Relaxed structures: P63mc Ru7B3(10-10) on Fm-3m ZrB12(100)

3 cells of Ru7B3(10-10) on 4 of ZrB12(100), with [1-210] along [001]; the film is strained by +4.8% and −0.9% in the plane and −1.5% along its normal. The learned potential PET-MAD placed the film on the substrate, for up to three pairs of terminations. DFT then relaxed up to 6 Å on each side of the interface, with the rest of the substrate held and the rest of the film rigid, and the same atoms of each slab alone.

The interface (180 B, 84 Ru and 12 Zr atoms), relaxed in r2SCAN+rVV10:
276
Lattice="5.2242 5.2242 0 -10.4484 10.4484 0 0 0 35.84" pbc="T T F"
B -0.99 4.23 6.721
B -4.226 6.218 6.721
B 0.999 6.218 6.721
B -6.214 9.454 6.721
B -0.99 9.454 6.721
B -9.45 11.442 6.721
B -4.226 11.442 6.721
B -6.214 14.678 6.721
B -0.59 0.591 6.791
B -4.633 4.636 6.78
B 0.591 4.636 6.78
B -5.814 5.815 6.791
B -0.59 5.815 6.791
B -9.858 9.86 6.78
B -4.633 9.86 6.78
B -5.814 11.039 6.791
B -1.958 3.268 7.569
B 3.266 3.268 7.569
B -3.261 7.184 7.565
B 1.963 7.184 7.565
B -7.182 8.492 7.569
B -1.958 8.492 7.569
B -8.485 12.409 7.565
B -3.261 12.409 7.565
B -1.579 1.582 7.772
B -3.643 3.642 7.765
B 1.581 3.642 7.765
B -6.803 6.807 7.772
B -1.579 6.807 7.772
B -8.867 8.866 7.765
B -3.643 8.866 7.765
B -6.803 12.031 7.772
B -0.846 2.639 8.98
B 0.852 2.583 8.98
B -2.592 4.377 8.981
B 2.632 4.377 8.981
B -2.642 6.074 8.979
B 2.582 6.074 8.979
B -4.372 7.808 8.98
B 0.852 7.808 8.98
B -6.07 7.863 8.98
B -0.846 7.863 8.98
B -7.816 9.601 8.981
B -2.592 9.601 8.981
B -7.867 11.299 8.979
B -2.642 11.299 8.979
B -4.372 13.032 8.98
B -6.07 13.088 8.98
Zr 0.002 5.222 9.222
Zr -5.223 10.446 9.222
Zr 0.002 10.446 9.222
Zr -5.223 15.67 9.222
B -1.714 3.511 10.241
B 3.51 3.511 10.241
B -3.506 6.939 10.245
B 1.718 6.939 10.245
B -6.938 8.736 10.241
B -1.714 8.736 10.241
B -8.731 12.164 10.245
B -3.506 12.163 10.245
B -1.737 1.74 10.254
B 1.741 3.482 10.259
B -6.961 6.964 10.254
B -1.737 6.964 10.254
B -3.484 8.707 10.259
B 1.741 8.707 10.259
B -6.961 12.188 10.254
B -3.484 13.931 10.259
B -0.886 0.886 11.458
B 0.886 0.886 11.458
B -4.338 4.338 11.458
B -0.886 4.338 11.458
B 0.886 4.338 11.458
B 4.338 4.338 11.458
B -6.11 6.11 11.458
B -4.338 6.111 11.458
B -0.886 6.111 11.458
B 0.886 6.111 11.458
B -9.562 9.562 11.458
B -6.111 9.562 11.458
B -4.338 9.562 11.458
B -0.886 9.562 11.458
B -6.11 11.335 11.458
B -4.338 11.335 11.458
Zr -7.826 7.827 12.545
Zr -2.624 2.624 12.579
Zr -2.645 7.87 12.57
B -0.044 1.774 12.709
B -0.089 3.469 12.748
B -3.424 5.237 12.715
B 1.755 5.313 12.748
B 3.45 5.268 12.709
B -5.221 7.005 12.705
B -0.013 8.648 12.715
B -5.21 8.688 12.736
B -8.659 10.409 12.683
B -6.987 10.429 12.711
B -3.465 10.434 12.736
B -1.781 10.446 12.705
B -5.205 12.211 12.711
Zr -7.823 13.048 12.683
B -5.185 13.883 12.683
B -1.725 5.252 12.807
B -0.027 6.949 12.807
B -4.314 4.314 13.938
B 0.881 4.343 13.93
B -6.108 6.108 13.935
B -9.488 9.488 13.941
B -9.575 11.27 13.904
B -6.153 11.377 13.932
B -6.046 14.8 13.904
B -0.902 0.902 13.97
B -4.305 6.143 13.965
B -4.305 9.529 14.004
B -0.919 9.529 13.964
B -6.041 9.634 14.028
B -4.41 11.266 14.028
B -0.887 4.322 14.137
B 0.901 6.111 14.137
B -0.868 6.091 14.2
B 1.736 3.489 15.041
B -8.73 12.146 15.009
B -6.921 13.954 15.009
B -6.995 6.995 15.056
B -8.597 8.597 15.095
B -6.989 12.213 15.12
B -3.463 3.463 15.159
B -3.482 7.008 15.21
B -1.784 8.707 15.21
B -1.663 1.664 15.294
B -6.805 8.792 15.26
B -3.567 12.03 15.259
B -3.591 8.816 15.364
B -1.691 3.494 15.473
B 1.731 6.915 15.472
B -1.657 6.881 15.565
Zr -10.418 10.418 16.084
Zr 0.046 10.401 16.072
B 1.006 2.42 16.346
B 2.804 4.219 16.346
Zr 0.362 4.862 16.329
B -4.512 7.786 16.418
B -2.56 9.736 16.419
Zr -5.547 10.773 16.356
B -6.345 7.641 16.534
B -2.417 11.57 16.534
B -7.994 11.767 16.519
B -6.543 13.218 16.519
B -0.737 2.382 16.561
B -2.964 4.291 16.578
B 2.842 5.961 16.561
B -2.908 6.054 16.57
B -0.829 8.13 16.569
B 0.934 8.187 16.578
B -7.827 9.147 16.559
B -3.922 13.052 16.559
Ru -1.207 6.432 17.786
Ru -4.153 9.378 17.815
Ru 2.352 2.873 17.996
B 0.277 2.617 18.125
Ru -1.623 3.573 18.121
B 2.607 4.947 18.126
Ru 1.652 6.847 18.122
Ru -8.324 10.394 18.126
Ru -5.169 13.546 18.126
Ru -5.001 6.91 18.258
Ru -7.73 7.731 18.314
Ru -1.687 10.228 18.26
B -3.068 6.055 18.545
B -0.83 8.294 18.545
B -6.482 9.573 18.616
B -4.348 11.704 18.615
Ru -0.903 0.904 18.89
Ru -4.312 4.312 18.948
Ru 0.634 4.59 19.333
Ru -6.286 11.51 19.508
Ru -2.793 8.019 19.555
B -4.643 15.091 19.63
B -2.867 2.867 19.737
B -6.444 6.446 19.812
Ru 1.38 1.874 20.212
Ru 3.35 3.845 20.213
Ru -5.552 8.752 20.247
Ru -3.527 10.775 20.249
Ru -2.062 5.324 20.271
Ru -0.1 7.287 20.272
Ru -0.962 2.918 20.768
Ru 2.307 6.187 20.768
Ru -4.455 6.373 20.82
Ru -1.149 9.681 20.82
Ru -7.995 9.911 20.782
Ru -4.687 13.218 20.782
B 1.434 3.789 21.163
B -1.988 7.212 21.316
B -5.499 10.722 21.263
Ru -0.253 0.254 21.483
Ru -3.715 3.716 21.584
Ru -7.268 7.268 21.601
Ru 0.087 5.138 22.12
Ru -3.453 8.679 22.065
Ru -6.96 12.185 22.074
B -8.777 11.012 22.443
B -5.787 14.002 22.443
B -1.77 4.032 22.453
B 1.193 6.997 22.454
B -5.29 7.518 22.482
B -2.294 10.516 22.483
Ru 0.847 2.479 22.89
Ru 2.744 4.378 22.889
Ru -2.619 5.927 22.903
Ru -0.702 7.844 22.902
Ru -6.132 9.442 22.88
Ru -4.22 11.357 22.879
Ru -1.972 1.973 23.12
Ru -5.454 5.455 23.12
Ru -8.937 8.938 23.12
Ru -0.226 0.228 24.222
Ru -3.709 3.711 24.222
Ru -7.192 7.194 24.222
Ru 1.015 6.125 24.446
Ru -2.467 9.607 24.446
Ru -5.95 13.09 24.446
Ru -0.909 4.217 24.451
Ru -4.392 7.7 24.451
Ru -7.875 11.183 24.451
B -0.022 2.295 24.892
B 2.935 5.246 24.893
B -3.505 5.778 24.892
B -0.548 8.729 24.893
B -6.988 9.261 24.892
B -4.03 12.212 24.893
Ru 1.83 3.395 25.177
Ru -1.653 6.878 25.177
Ru -5.136 10.36 25.177
Ru -1.976 1.979 25.774
Ru -5.458 5.462 25.774
Ru -8.941 8.944 25.774
B -0.316 5.548 26.131
B -3.799 9.03 26.131
B -7.282 12.513 26.131
Ru 0.838 1.159 26.531
Ru 4.067 4.385 26.532
Ru -2.644 4.642 26.531
Ru 0.585 7.868 26.532
Ru -6.127 8.125 26.531
Ru -2.898 11.351 26.532
Ru -0.283 3.551 27.061
Ru 1.677 5.506 27.062
Ru -3.766 7.034 27.061
Ru -1.806 8.989 27.062
Ru -7.249 10.516 27.061
Ru -5.289 12.472 27.062
B -1.136 1.136 27.573
B -4.618 4.619 27.573
B -8.101 8.101 27.573
Ru 2.548 2.682 28.107
Ru -0.934 6.165 28.107
Ru -4.417 9.648 28.107
Ru -2.589 2.592 28.35
Ru -6.072 6.075 28.35
Ru -9.555 9.558 28.35
B -1.341 4.197 28.914
B 1.035 6.564 28.917
B -4.824 7.68 28.914
B -2.448 10.047 28.917
B -8.306 11.163 28.914
B -5.931 13.53 28.917
Ru 0.223 1.754 28.984
Ru 3.472 5.003 28.984
Ru -3.259 5.237 28.984
Ru -0.011 8.485 28.984
Ru -6.742 8.72 28.984
Ru -3.494 11.968 28.984
Ru 0.83 4.391 29.193
Ru -2.653 7.874 29.193
Ru -6.136 11.357 29.193

The strained slab of P63mc Ru7B3(10-10) alone (36 B and 84 Ru atoms), relaxed in r2SCAN+rVV10:
120
Lattice="5.2242 5.2242 0 -10.4484 10.4484 0 0 0 25.6" pbc="T T F"
Ru -0.668 5.896 7.256
Ru -4.151 9.378 7.256
Ru -7.634 12.861 7.256
B 0.612 2.289 7.489
Ru -1.478 3.366 7.492
B 2.938 4.616 7.489
B -2.871 5.772 7.489
Ru 1.862 6.705 7.492
Ru -4.96 6.849 7.492
B -0.544 8.099 7.489
B -6.354 9.255 7.489
Ru -1.621 10.188 7.492
Ru -8.443 10.332 7.492
B -4.027 11.581 7.489
Ru -5.104 13.671 7.492
Ru -0.786 0.789 8.053
Ru -4.269 4.272 8.053
Ru -7.752 7.755 8.053
Ru 1.01 4.218 8.217
Ru -2.473 7.701 8.217
Ru -5.956 11.184 8.217
B -2.801 2.804 8.94
B -6.284 6.287 8.94
B -9.766 9.77 8.94
Ru 1.556 1.711 9.408
Ru 3.516 3.672 9.408
Ru -1.926 5.194 9.408
Ru 0.034 7.155 9.408
Ru -5.409 8.677 9.408
Ru -3.449 10.638 9.408
Ru -0.802 2.84 9.955
Ru 2.389 6.031 9.956
Ru -4.285 6.323 9.955
Ru -1.094 9.514 9.956
Ru -7.768 9.805 9.955
Ru -4.577 12.997 9.956
B 1.452 3.775 10.273
B -2.03 7.258 10.273
B -5.513 10.741 10.273
Ru -0.157 0.161 10.703
Ru -3.64 3.644 10.703
Ru -7.123 7.126 10.703
Ru 0.129 5.099 11.297
Ru -3.354 8.582 11.297
Ru -6.837 12.065 11.297
B -1.71 3.968 11.579
B 1.261 6.939 11.58
B -5.192 7.451 11.579
B -2.222 10.421 11.58
B -8.675 10.934 11.579
B -5.705 13.904 11.58
Ru 0.922 2.419 12.02
Ru 2.808 4.305 12.02
Ru -2.56 5.902 12.02
Ru -0.674 7.788 12.02
Ru -6.043 9.385 12.02
Ru -4.157 11.271 12.02
Ru -1.891 1.896 12.252
Ru -5.374 5.379 12.252
Ru -8.857 8.862 12.252
Ru -0.146 0.151 13.354
Ru -3.629 3.634 13.354
Ru -7.111 7.117 13.354
Ru -0.829 4.141 13.583
Ru 1.096 6.048 13.578
Ru -4.312 7.623 13.583
Ru -2.387 9.531 13.578
Ru -7.794 11.106 13.583
Ru -5.87 13.014 13.578
B 0.058 2.219 14.024
B 3.015 5.169 14.026
B -3.425 5.702 14.024
B -0.467 8.652 14.026
B -6.908 9.184 14.024
B -3.95 12.135 14.026
Ru 1.91 3.318 14.309
Ru -1.573 6.801 14.309
Ru -5.055 10.284 14.309
Ru -1.895 1.902 14.906
Ru -5.378 5.385 14.906
Ru -8.861 8.868 14.906
B -0.236 5.471 15.263
B -3.719 8.954 15.263
B -7.201 12.437 15.263
Ru 0.919 1.083 15.664
Ru 4.148 4.309 15.664
Ru -2.564 4.566 15.664
Ru 0.665 7.791 15.664
Ru -6.047 8.048 15.664
Ru -2.818 11.274 15.664
Ru -0.203 3.474 16.194
Ru 1.757 5.429 16.195
Ru -3.686 6.957 16.194
Ru -1.726 8.912 16.195
Ru -7.168 10.44 16.194
Ru -5.208 12.395 16.195
B -1.055 1.059 16.705
B -4.538 4.542 16.705
B -8.021 8.025 16.705
Ru -0.854 6.088 17.239
Ru -4.337 9.571 17.239
Ru -7.82 13.054 17.239
Ru -2.509 2.515 17.482
Ru -5.992 5.998 17.482
Ru -9.474 9.481 17.482
B -1.261 4.121 18.046
B 1.115 6.488 18.049
B -4.743 7.604 18.046
B -2.368 9.97 18.049
B -8.226 11.086 18.046
B -5.85 13.453 18.049
Ru 0.303 1.678 18.116
Ru 3.552 4.926 18.116
Ru -3.179 5.16 18.116
Ru 0.069 8.409 18.116
Ru -6.662 8.643 18.116
Ru -3.414 11.892 18.116
Ru 0.91 4.315 18.325
Ru -2.573 7.798 18.325
Ru -6.056 11.28 18.325

The interface (180 B, 84 Ru and 12 Zr atoms), relaxed in r2SCAN+rVV10:
276
Lattice="5.2242 5.2242 0 -10.4484 10.4484 0 0 0 35.84" pbc="T T F"
B -0.256 1.526 6.781
B -1.548 5.499 6.79
B 3.676 5.499 6.79
B -5.48 6.75 6.781
B -0.255 6.75 6.781
B -6.772 10.723 6.79
B -1.548 10.723 6.79
B -5.48 11.975 6.781
B -3.195 5.296 7.01
B 2.029 5.296 7.01
B -8.419 10.52 7.01
B -3.195 10.52 7.01
B -0.059 3.155 7.062
B -5.283 8.38 7.062
B -0.059 8.38 7.062
B -5.283 13.604 7.062
Zr -2.573 7.782 7.214
Zr 2.651 7.782 7.214
Zr -7.797 13.007 7.214
Zr -2.573 13.007 7.214
B -4.232 4.239 7.936
B 0.992 4.239 7.936
B -9.456 9.463 7.936
B -4.232 9.463 7.936
B -0.902 4.308 8.014
B -4.302 6.114 8.025
B 0.922 6.114 8.025
B -6.127 9.532 8.014
B -0.902 9.532 8.014
B -9.526 11.338 8.025
B -4.302 11.338 8.025
B -6.127 14.756 8.014
B -0.831 0.838 8.257
B -6.055 6.062 8.257
B -0.831 6.062 8.257
B -6.055 11.286 8.257
B -1.7 3.491 9.311
B 1.74 3.482 9.287
B -3.491 6.925 9.319
B 1.733 6.925 9.319
B -6.925 8.715 9.311
B -3.484 8.707 9.287
B -1.7 8.715 9.311
B 1.74 8.707 9.287
B -8.715 12.15 9.319
B -3.491 12.15 9.319
B -6.925 13.94 9.311
B -3.484 13.931 9.287
B -1.706 1.706 9.412
B -6.93 6.931 9.412
B -1.706 6.931 9.412
B -6.93 12.155 9.412
B -0.825 2.647 10.6
B 0.857 2.624 10.575
B -2.622 4.366 10.573
B 2.602 4.366 10.573
Zr -5.217 5.228 10.566
Zr 0.007 5.228 10.566
B -2.645 6.048 10.6
B 2.579 6.048 10.6
B -4.367 7.848 10.575
B 0.857 7.848 10.575
B -6.05 7.872 10.6
B -0.825 7.872 10.6
B -7.847 9.59 10.573
B -2.622 9.59 10.573
Zr -10.441 10.452 10.566
Zr -5.217 10.452 10.566
B -7.87 11.272 10.6
B -2.645 11.272 10.6
B -6.05 13.096 10.6
B -4.367 13.072 10.575
B -1.726 1.726 11.842
B 1.726 1.726 11.842
B -3.498 3.498 11.842
B -1.726 3.498 11.842
B 1.726 3.498 11.842
B 3.498 3.498 11.842
B -6.95 6.95 11.842
B -3.498 6.95 11.842
B -1.726 6.95 11.842
B 1.726 6.95 11.842
B -8.723 8.723 11.842
B -6.95 8.723 11.842
B -3.498 8.723 11.842
B -1.726 8.723 11.842
B -6.95 12.174 11.842
B -3.498 12.174 11.842
B -0.787 4.394 12.922
B 0.82 6.056 12.908
B -0.866 0.899 13.005
B -4.361 4.369 12.968
B -6.144 9.556 13.049
B -4.335 9.552 13.05
B -6.121 11.326 13.047
B -4.353 11.348 13.037
B -0.839 11.262 12.965
B 0.868 0.924 13.059
B 4.264 4.358 13.103
B -0.89 9.493 13.103
B -4.385 14.807 13.069
B 0.975 4.308 13.174
B -4.259 6.122 13.168
B -0.951 6.18 13.206
Zr -2.556 2.618 13.934
Zr -2.694 13.084 14.041
Zr -7.758 12.873 14.13
B -5.266 8.617 14.237
B -0.159 1.795 14.349
B -0.167 3.543 14.33
B -3.462 4.917 14.336
B -1.659 4.904 14.288
B 1.704 5.576 14.304
B -5.385 6.931 14.268
B 0.311 6.957 14.272
Zr -2.8 8.057 14.304
B 0.279 8.707 14.327
B -7.049 10.449 14.31
B -8.746 10.495 14.349
B -3.42 10.485 14.268
B -1.716 10.533 14.305
B -5.255 12.232 14.332
B 3.466 5.519 14.362
B -5.275 13.931 14.356
B -0.988 6.216 15.15
B -4.217 6.187 15.298
B 1.111 4.316 15.365
B -0.943 9.395 15.435
B -6.207 9.405 15.493
B -4.405 9.568 15.479
B -4.252 11.373 15.539
B 4.126 4.378 15.604
B -6.047 11.207 15.597
B 0.856 1.039 15.675
B -0.591 4.603 15.733
B 0.653 5.996 15.715
B -0.683 11.118 15.702
B -4.462 14.903 15.666
B -0.955 1.06 15.842
B -4.459 4.488 15.765
B 2.505 3.578 16.131
B -7.16 8.217 16.288
B -1.827 6.786 16.462
B -2.071 2.341 16.612
B -3.534 7.044 16.618
B -3.267 12.306 16.62
B -1.889 8.587 16.653
B -8.391 12.377 16.703
B -8.731 8.83 16.8
B -3.639 8.756 16.773
B -3.465 3.545 16.879
B -1.563 4.052 16.993
B 1.356 7.011 16.954
B -6.606 11.876 17.037
B -1.534 11.904 17.068
B 3.725 4.155 17.359
Ru -5.061 10.318 17.441
Ru -0.532 9.984 17.677
Ru -4.953 12.952 17.833
Ru -3.038 5.448 17.909
Ru 0.451 1.283 17.953
Ru 1.679 3.744 17.994
Ru 3.022 6.078 18.009
B -2.677 9.447 18.035
Ru -0.936 7.256 18.22
B -1.794 2.972 18.297
B 0.856 5.949 18.321
Ru -6.945 8.601 18.258
B -9.04 9.797 18.34
B -6.948 13.341 18.625
B -5.935 6.72 18.668
Ru -4.152 7.956 18.799
Ru -7.419 11.257 18.849
Ru -2.823 11.4 18.864
Ru -0.647 4.637 19.005
Ru 1.319 8.161 19.02
Ru -5.749 14.949 19.374
B 0.584 2.779 19.54
B -2.458 6.566 19.619
B -5.949 9.934 19.6
Ru -1.814 8.978 20.065
Ru -1.463 2.149 20.211
Ru 1.719 5.5 20.231
Ru -4.988 5.604 20.17
Ru -5.211 12.344 20.241
Ru -8.49 9.128 20.279
Ru 2.67 3.043 20.577
Ru 0.931 1.043 20.749
Ru -2.646 4.58 20.722
Ru -6.07 7.973 20.726
Ru -4.156 9.933 20.69
Ru -0.635 6.585 20.83
B -1.816 10.929 20.988
B 1.682 7.492 21.107
B -5.182 14.235 21.241
Ru -3.42 7.335 21.42
Ru 0.08 3.871 21.507
Ru -6.902 10.764 21.505
Ru 3.839 5.234 22.029
Ru -3.132 12.216 22.032
Ru 0.326 8.82 22.056
B -0.29 1.893 22.356
B 1.989 4.176 22.378
B -3.753 5.428 22.393
B -1.54 7.7 22.414
B -7.23 8.842 22.378
B -4.963 11.131 22.363
Ru -2.204 2.802 22.785
Ru 1.143 6.1 22.837
Ru -5.682 6.249 22.791
Ru -2.365 9.598 22.785
Ru -9.146 9.721 22.845
Ru -5.891 13.027 22.835
Ru 1.797 2.103 23.041
Ru -1.685 5.586 23.041
Ru -5.168 9.069 23.041
Ru 0.061 3.842 24.143
Ru -3.422 7.324 24.143
Ru -6.905 10.807 24.143
Ru -0.44 1.031 24.367
Ru 2.86 4.348 24.372
Ru -3.922 4.514 24.367
Ru -0.623 7.831 24.372
Ru -7.405 7.997 24.367
Ru -4.105 11.314 24.372
B -2.003 3.635 24.814
B 0.264 5.909 24.813
B -5.485 7.118 24.814
B -3.219 9.392 24.813
B -8.968 10.601 24.814
B -6.701 12.874 24.813
Ru 2.116 7.008 25.098
Ru -1.366 10.491 25.098
Ru -4.849 13.974 25.098
Ru 1.794 2.11 25.695
Ru -1.689 5.592 25.695
Ru -5.172 9.075 25.695
B 3.453 5.678 26.052
B -0.029 9.161 26.052
B -3.512 12.644 26.052
Ru -0.87 2.775 26.453
Ru 1.125 4.773 26.452
Ru -4.353 6.257 26.453
Ru -2.358 8.256 26.452
Ru -7.836 9.74 26.453
Ru -5.841 11.739 26.452
Ru 0.222 0.413 26.983
Ru 3.486 3.681 26.983
Ru -3.261 3.895 26.983
Ru 0.003 7.164 26.983
Ru -6.744 7.378 26.983
Ru -3.479 10.647 26.983
B -0.849 4.749 27.494
B -4.332 8.232 27.494
B -7.815 11.715 27.494
Ru 2.835 6.295 28.028
Ru -0.648 9.778 28.028
Ru -4.131 13.261 28.028
Ru 1.18 2.723 28.271
Ru -2.303 6.205 28.271
Ru -5.785 9.688 28.271
B -0.42 1.471 28.838
B 2.429 4.328 28.835
B -3.903 4.954 28.838
B -1.054 7.811 28.835
B -7.386 8.436 28.838
B -4.537 11.294 28.835
Ru -1.466 3.392 28.905
Ru 0.51 5.368 28.905
Ru -4.949 6.875 28.905
Ru -2.973 8.851 28.905
Ru -8.432 10.357 28.905
Ru -6.456 12.334 28.905
Ru 1.116 8.005 29.114
Ru -2.367 11.488 29.114
Ru -5.85 14.971 29.114

The interface (180 B, 84 Ru and 12 Zr atoms), relaxed in r2SCAN+rVV10:
276
Lattice="5.2242 5.2242 0 -10.4484 10.4484 0 0 0 38.4" pbc="T T F"
B -0.256 1.526 7.676
B -1.548 5.499 7.684
B 3.676 5.499 7.684
B -5.48 6.75 7.676
B -0.255 6.75 7.676
B -6.772 10.723 7.684
B -1.548 10.723 7.684
B -5.48 11.975 7.676
B -3.195 5.296 7.905
B 2.029 5.296 7.905
B -8.419 10.52 7.905
B -3.195 10.52 7.905
B -0.059 3.155 7.957
B -5.283 8.38 7.957
B -0.059 8.38 7.957
B -5.283 13.604 7.957
Zr -2.573 7.782 8.108
Zr 2.651 7.782 8.108
Zr -7.797 13.007 8.108
Zr -2.573 13.007 8.108
B -4.232 4.239 8.83
B 0.992 4.239 8.83
B -9.456 9.463 8.83
B -4.232 9.463 8.83
B -0.902 4.308 8.909
B -4.302 6.114 8.919
B 0.922 6.114 8.919
B -6.127 9.532 8.909
B -0.902 9.532 8.909
B -9.526 11.338 8.919
B -4.302 11.338 8.919
B -6.127 14.756 8.909
B -0.831 0.838 9.152
B -6.055 6.062 9.152
B -0.831 6.062 9.152
B -6.055 11.286 9.152
B -1.7 3.491 10.206
B 1.74 3.482 10.182
B -3.491 6.925 10.214
B 1.733 6.925 10.214
B -6.925 8.715 10.206
B -3.484 8.707 10.182
B -1.7 8.715 10.206
B 1.74 8.707 10.182
B -8.715 12.15 10.214
B -3.491 12.15 10.214
B -6.925 13.94 10.206
B -3.484 13.931 10.182
B -1.706 1.706 10.307
B -6.93 6.931 10.307
B -1.706 6.931 10.307
B -6.93 12.155 10.307
B -0.825 2.647 11.495
B 0.857 2.624 11.47
B -2.622 4.366 11.468
B 2.602 4.366 11.468
Zr -5.217 5.228 11.461
Zr 0.007 5.228 11.461
B -2.645 6.048 11.495
B 2.579 6.048 11.495
B -4.367 7.848 11.47
B 0.857 7.848 11.47
B -6.05 7.872 11.495
B -0.825 7.872 11.495
B -7.847 9.59 11.468
B -2.622 9.59 11.468
Zr -10.441 10.452 11.461
Zr -5.217 10.452 11.461
B -7.87 11.272 11.495
B -2.645 11.272 11.495
B -6.05 13.096 11.495
B -4.367 13.072 11.47
B -1.726 1.726 12.737
B 1.726 1.726 12.737
B -3.498 3.498 12.737
B -1.726 3.498 12.737
B 1.726 3.498 12.737
B 3.498 3.498 12.737
B -6.95 6.95 12.737
B -3.498 6.95 12.737
B -1.726 6.95 12.737
B 1.726 6.95 12.737
B -8.723 8.723 12.737
B -6.95 8.723 12.737
B -3.498 8.723 12.737
B -1.726 8.723 12.737
B -6.95 12.174 12.737
B -3.498 12.174 12.737
B -0.848 0.849 13.837
B -9.609 9.609 13.834
B -4.337 4.337 13.942
B -0.897 4.378 13.922
B -6.106 6.106 13.938
B -4.336 6.104 13.931
B -0.908 6.132 13.935
B 0.846 6.122 13.922
B -4.318 9.543 13.927
B -6.071 9.553 13.9
B -0.88 9.56 13.932
B -4.329 11.295 13.899
B 0.898 0.927 14.04
B 4.297 4.326 14.042
B -6.114 11.339 14.002
B 0.906 4.319 14.092
Zr -7.795 13.018 14.822
Zr -2.728 2.729 15.014
Zr -7.745 7.745 15.005
Zr -2.611 7.836 14.959
B -0.29 1.713 15.223
B -3.475 5.251 15.235
B -1.785 5.295 15.21
B 3.512 5.516 15.223
B -5.169 6.981 15.208
B -0.07 7.009 15.209
B -5.152 8.668 15.188
B -0.026 8.699 15.234
B -8.719 10.237 15.167
B -7.002 10.331 15.183
B -3.444 10.377 15.188
B -1.757 10.395 15.208
B -5.106 12.226 15.183
B -5.011 13.944 15.167
B -0.199 3.454 15.257
B 1.77 5.424 15.257
B 1.001 0.999 16.164
B 4.225 4.224 16.16
B 0.851 4.373 16.418
B -6.207 6.207 16.409
B -4.258 4.258 16.509
B -6.187 9.392 16.45
B -5.952 11.177 16.463
B -4.168 11.411 16.451
B -1.01 4.379 16.555
B -4.525 5.938 16.609
B -0.984 6.209 16.628
B 0.845 6.234 16.556
B -4.45 9.674 16.584
B -0.713 9.749 16.609
B -9.784 9.784 16.611
B -0.627 0.627 16.699
B -8.385 12.431 17.009
B -7.206 13.611 17.008
B -2.103 7.326 17.415
B -3.396 8.62 17.471
B -1.824 3.116 17.564
B 2.109 7.049 17.564
B -7.305 8.62 17.618
B -3.397 12.528 17.619
B 1.664 3.561 17.731
B -6.77 11.996 17.68
B -6.901 6.901 17.814
B -3.832 6.971 17.769
B -1.747 9.056 17.768
B -3.519 3.521 17.854
B -1.42 1.42 18.004
B -3.808 14.256 17.952
Ru -5.383 8.555 18.622
Ru -3.33 10.605 18.622
Ru -1.617 4.894 18.674
Ru 0.329 6.842 18.674
Ru -8.63 11.911 18.91
Ru -6.691 13.853 18.913
B -0.821 2.902 18.991
B 2.322 6.045 18.99
B -7.767 9.824 18.959
B -4.602 12.991 18.959
B -4.438 6.757 19.393
B -1.533 9.662 19.392
Ru 0.912 4.312 19.529
Ru -2.41 7.634 19.452
Ru -6.085 11.308 19.587
Ru -4.464 14.912 20.007
Ru -2.927 2.928 20.101
Ru -6.415 6.415 20.054
B -4.638 9.863 20.242
B -1.05 6.274 20.312
B 2.373 2.848 20.376
Ru -0.118 2.031 20.758
Ru 3.194 5.343 20.756
Ru -3.559 5.511 20.834
Ru -0.287 8.782 20.833
Ru -7.043 9.034 20.835
Ru -3.81 12.266 20.834
Ru -4.658 7.941 21.303
Ru -2.716 9.882 21.303
Ru -1.163 4.433 21.364
Ru 0.793 6.387 21.363
Ru -8.102 11.376 21.473
Ru -6.151 13.326 21.473
B -2.018 2.018 21.827
B -0.268 10.714 21.804
B -3.756 14.203 21.819
Ru 1.49 3.736 22.08
Ru -1.97 7.193 22.125
Ru -5.443 10.667 22.134
Ru -6.923 6.923 22.629
Ru -3.421 3.421 22.689
Ru -10.399 10.399 22.706
B -2.28 5.268 23.042
B -0.042 7.506 23.04
B -5.751 8.734 23.042
B -3.508 10.976 23.04
B 1.191 1.818 23.062
B 3.409 4.035 23.059
Ru -4.193 6.113 23.434
Ru -0.888 9.415 23.435
Ru -0.71 2.595 23.459
Ru 2.628 5.934 23.459
Ru -7.668 9.566 23.48
Ru -4.343 12.891 23.48
Ru -0.235 5.462 23.695
Ru -3.699 8.926 23.689
Ru -7.191 12.418 23.744
Ru 1.522 3.702 24.793
Ru -1.961 7.185 24.793
Ru -5.444 10.668 24.793
Ru -2.461 4.374 25.017
Ru 0.839 7.691 25.022
Ru -5.944 7.857 25.017
Ru -2.644 11.174 25.022
Ru -9.426 11.34 25.017
Ru -6.127 14.657 25.022
B -0.536 3.522 25.451
B 1.713 5.761 25.454
B -4.019 7.005 25.451
B -1.77 9.244 25.454
B -7.501 10.488 25.451
B -5.253 12.727 25.454
Ru -1.721 1.722 25.769
Ru -5.203 5.205 25.769
Ru -8.686 8.687 25.769
Ru -0.244 5.473 26.402
Ru -3.727 8.956 26.402
Ru -7.209 12.438 26.402
B -0.256 0.261 26.591
B -3.739 3.744 26.591
B -7.222 7.227 26.591
Ru 0.567 2.712 27.11
Ru 2.515 4.655 27.113
Ru -2.915 6.195 27.11
Ru -0.968 8.138 27.113
Ru -6.398 9.678 27.11
Ru -4.451 11.621 27.113
Ru -1.865 3.82 27.755
Ru 1.406 7.09 27.752
Ru -5.348 7.303 27.755
Ru -2.077 10.573 27.752
Ru -8.83 10.785 27.755
Ru -5.56 14.056 27.752
B 0.603 4.618 28.21
B -2.88 8.101 28.21
B -6.363 11.584 28.21
Ru -1.051 1.057 28.314
Ru -4.533 4.539 28.314
Ru -8.016 8.022 28.314
Ru -0.853 6.081 28.962
Ru -4.336 9.564 28.962
Ru -7.819 13.047 28.962
B 0.982 1.318 29.587
Ru -0.039 3.187 29.64
B 3.908 4.238 29.588
B -2.5 4.801 29.587
Ru 2.037 5.268 29.638
Ru -3.521 6.67 29.64
B 0.425 7.72 29.588
B -5.983 8.284 29.587
Ru -1.446 8.751 29.638
Ru -7.004 10.153 29.64
B -3.058 11.203 29.588
Ru -4.929 12.233 29.638
Ru -6.016 6.015 30.006
Ru 2.691 7.756 30.006
Ru -9.498 9.497 30.006
Ru 4.487 5.954 30.753
Ru 1.004 9.437 30.753
Ru -2.479 12.919 30.753
